Relaxed structures: In0.125Al0.875As/GaSb on InAs0.0625P0.9375(001)

Each layer is strained to the substrate's lattice, and an alloy is one quasirandom cell.

Bulk In0.125Al0.875As, strained in its (001) plane (In0.125Al0.875As), relaxed in r2SCAN+rVV10:
{"group": "C2", "cell": {"a": 11.796, "b": 11.796, "c": 11.054, "beta": 90.0}, "sites": [["Al", "4c", 0.1232, 0.375, 0.8728], ["Al", "4c", 0.1234, 0.375, 0.3772], ["Al", "4c", 0.1249, 0.6231, 0.6223], ["Al", "4c", 0.1249, 0.1268, 0.6233], ["Al", "4c", 0.125, 0.1269, 0.1274], ["Al", "4c", 0.1251, 0.6231, 0.1271], ["Al", "4c", 0.1268, 0.8749, 0.3771], ["As", "2a", 0, 0.2502, 0], ["As", "2a", 0, 0.7383, 0], ["As", "2b", 0, 0.2513, 0.5], ["As", "2b", 0, 0.7501, 0.5], ["As", "4c", 0.0007, 0.4992, 0.2525], ["As", "4c", 0.0059, 0.0058, 0.2577], ["As", "4c", 0.2437, 0.2446, 0.26], ["As", "4c", 0.2441, 0.506, 0.9923], ["As", "4c", 0.2495, 0.4993, 0.4977], ["As", "4c", 0.25, 0.25, 0.7498], ["In", "4c", 0.127, 0.8753, 0.8728]]}

A superlattice of the two layers (20 Al, 24 As, 24 Ga, 4 In and 24 Sb atoms), relaxed in r2SCAN:
96
Lattice="8.341 0 0 0 8.341 0 0 0 35.4908" pbc="T T T"
Al 0.023 4.195 0.691
Al 4.149 4.193 0.688
In 0.027 8.319 0.661
Al 4.146 8.318 0.699
As 6.257 4.28 2.001
As 2.087 4.174 2.102
As 6.168 8.234 2.08
As 2.174 8.34 2.181
Al 2.099 2.098 3.501
In 6.244 2.102 3.483
Al 2.099 6.244 3.504
Al 6.243 6.242 3.497
As 0.094 2.085 4.931
As 4.172 6.244 4.876
As 0 6.255 4.854
As 4.076 2.093 4.954
Al 0.015 4.184 6.246
Al 4.158 4.183 6.249
Al 0.014 8.327 6.249
Al 4.157 8.326 6.253
As 6.257 0.001 7.6
As 2.097 4.181 7.6
As 6.246 4.168 7.577
As 2.084 8.332 7.623
Al 6.24 6.242 8.947
Al 2.1 2.1 8.958
Al 6.241 2.099 8.954
Al 2.099 6.243 8.951
As 0.009 6.161 10.243
As 4.171 2.084 10.35
As 0 2.18 10.27
As 4.159 6.257 10.323
Al 0.016 4.186 11.7
Al 4.157 4.186 11.7
In 0.02 8.328 11.716
Al 4.155 8.326 11.707
As 6.256 4.269 13.017
As 2.088 4.171 13.1
As 6.154 8.245 13.115
As 2.191 0.001 13.197
Al 2.105 2.107 14.508
In 6.238 2.111 14.514
Al 2.104 6.236 14.503
Al 6.238 6.233 14.504
As 0.003 6.252 15.842
As 0.101 2.087 15.933
As 4.168 6.231 15.884
As 4.069 2.106 15.977
Ga 0.022 4.19 17.261
Ga 4.149 4.192 17.309
Ga 0.021 8.319 17.256
Ga 4.15 8.319 17.267
Sb 6.267 4.171 18.828
Sb 6.259 8.34 18.812
Sb 2.074 4.194 18.875
Sb 2.082 8.317 18.858
Ga 2.083 2.082 20.402
Ga 6.26 2.082 20.392
Ga 2.081 6.26 20.449
Ga 6.259 6.259 20.393
Sb 4.174 2.084 21.968
Sb 8.339 2.082 21.973
Sb 4.184 6.256 21.983
Sb 8.327 6.258 21.989
Ga 4.174 0.003 23.547
Ga 8.337 0.003 23.548
Ga 4.174 4.167 23.548
Ga 8.337 4.167 23.548
Sb 2.083 -0.001 25.112
Sb 6.258 0.001 25.118
Sb 2.084 4.17 25.116
Sb 6.257 4.169 25.122
Ga 2.081 2.082 26.685
Ga 6.26 2.082 26.686
Ga 2.081 6.258 26.688
Ga 6.26 6.259 26.689
Sb 4.172 2.074 28.244
Sb 8.338 2.084 28.262
Sb -0.001 6.256 28.27
Sb 4.171 6.267 28.252
Ga 4.174 0.005 29.836
Ga 8.337 0.004 29.843
Ga 4.174 4.166 29.791
Ga 8.336 4.165 29.839
Sb 2.088 0.015 31.405
Sb 6.252 0.003 31.422
Sb 2.109 4.156 31.371
Sb 6.23 4.167 31.388
Ga 2.11 6.242 32.924
Ga 2.11 2.101 32.983
Ga 6.228 2.099 32.986
Ga 6.227 6.241 32.974
Sb 0 2.178 34.509
Sb 0.022 6.163 34.458
Sb 4.168 2.083 34.603
Sb 4.143 6.258 34.553
